Relaxed structures: F-43m BeS(110) on P42/mnm TiO2(100)

5 cells of BeS(110) on 6 of TiO2(100), with [1-12] along [001]; the film is strained by +2.3% and −4.9% in the plane and +0.0% along its normal. The learned potential PET-MAD placed the film on the substrate, for up to three pairs of terminations. DFT then relaxed up to 6 Å on each side of the interface, with the rest of the substrate held and the rest of the film rigid, and the same atoms of each slab alone.

The strained slab of F-43m BeS(110) alone (55 Be and 55 S atoms), relaxed in r2SCAN+rVV10:
110
Lattice="-5.9148 0 0 -2.9574 -13.7624 0 0 0 30.72" pbc="T T F"
S -5.34 -13.514 6.679
S -3.566 -10.762 6.679
S -1.792 -8.009 6.679
S -5.932 -5.257 6.679
S -4.157 -2.504 6.679
Be -5.296 -11.591 7.17
Be -3.521 -8.839 7.171
Be -1.747 -6.086 7.171
Be -5.887 -3.333 7.171
Be -4.112 -0.581 7.17
Be -2.612 -11.409 8.426
Be -6.752 -8.657 8.427
Be -4.977 -5.904 8.427
Be -3.203 -3.152 8.427
Be -1.429 -0.399 8.426
S -8.352 -13.481 8.496
S -6.578 -10.729 8.496
S -4.803 -7.976 8.496
S -3.029 -5.223 8.496
S -1.254 -2.471 8.496
S -5.384 -13.489 10.198
Be -5.563 -11.415 10.224
S -3.61 -10.737 10.198
Be -3.788 -8.663 10.224
S -1.836 -7.984 10.198
Be -2.014 -5.91 10.224
S -5.976 -5.231 10.198
Be -6.154 -3.158 10.224
S -4.201 -2.479 10.198
Be -4.38 -0.405 10.223
S -8.35 -13.483 11.922
Be -2.611 -11.411 11.922
S -6.575 -10.731 11.922
Be -6.752 -8.659 11.922
S -4.801 -7.978 11.922
Be -4.977 -5.906 11.922
S -3.026 -5.226 11.922
Be -3.203 -3.154 11.922
S -1.252 -2.474 11.922
Be -1.428 -0.401 11.922
S -5.392 -13.483 13.642
Be -5.569 -11.411 13.642
S -3.618 -10.731 13.642
Be -3.794 -8.659 13.642
S -1.843 -7.978 13.642
Be -2.02 -5.906 13.642
S -5.984 -5.226 13.642
Be -6.16 -3.154 13.642
S -4.21 -2.474 13.642
Be -4.386 -0.401 13.642
S -8.35 -13.483 15.361
Be -2.611 -11.411 15.361
S -6.575 -10.731 15.361
Be -6.752 -8.659 15.361
S -4.801 -7.978 15.361
Be -4.977 -5.906 15.361
S -3.026 -5.226 15.361
Be -3.203 -3.154 15.361
S -1.252 -2.474 15.361
Be -1.428 -0.401 15.361
S -5.392 -13.483 17.081
Be -5.569 -11.411 17.08
S -3.618 -10.731 17.081
Be -3.794 -8.659 17.08
S -1.843 -7.978 17.081
Be -2.02 -5.906 17.08
S -5.984 -5.226 17.081
Be -6.16 -3.154 17.08
S -4.21 -2.474 17.081
Be -4.386 -0.401 17.08
S -8.35 -13.483 18.8
Be -2.611 -11.411 18.8
S -6.575 -10.731 18.8
Be -6.752 -8.659 18.8
S -4.801 -7.978 18.8
Be -4.977 -5.906 18.8
S -3.026 -5.226 18.8
Be -3.203 -3.154 18.8
S -1.252 -2.474 18.8
Be -1.428 -0.401 18.8
S -5.384 -13.485 20.522
Be -5.563 -11.412 20.491
S -3.61 -10.732 20.522
Be -3.788 -8.659 20.491
S -1.835 -7.98 20.522
Be -2.014 -5.907 20.491
S -5.976 -5.228 20.522
Be -6.154 -3.154 20.491
S -4.201 -2.475 20.522
Be -4.38 -0.402 20.491
S -8.351 -13.477 22.213
S -6.577 -10.725 22.213
S -4.802 -7.972 22.213
S -3.028 -5.22 22.213
S -1.253 -2.467 22.213
Be -2.609 -11.406 22.277
Be -6.749 -8.653 22.277
Be -4.975 -5.901 22.277
Be -3.2 -3.148 22.277
Be -1.426 -0.396 22.277
Be -5.277 -11.601 23.513
Be -3.502 -8.848 23.513
Be -1.728 -6.096 23.513
Be -5.868 -3.343 23.513
Be -4.094 -0.591 23.513
S -5.332 -13.517 24.03
S -3.557 -10.765 24.03
S -1.783 -8.012 24.03
S -5.923 -5.26 24.03
S -4.149 -2.507 24.03
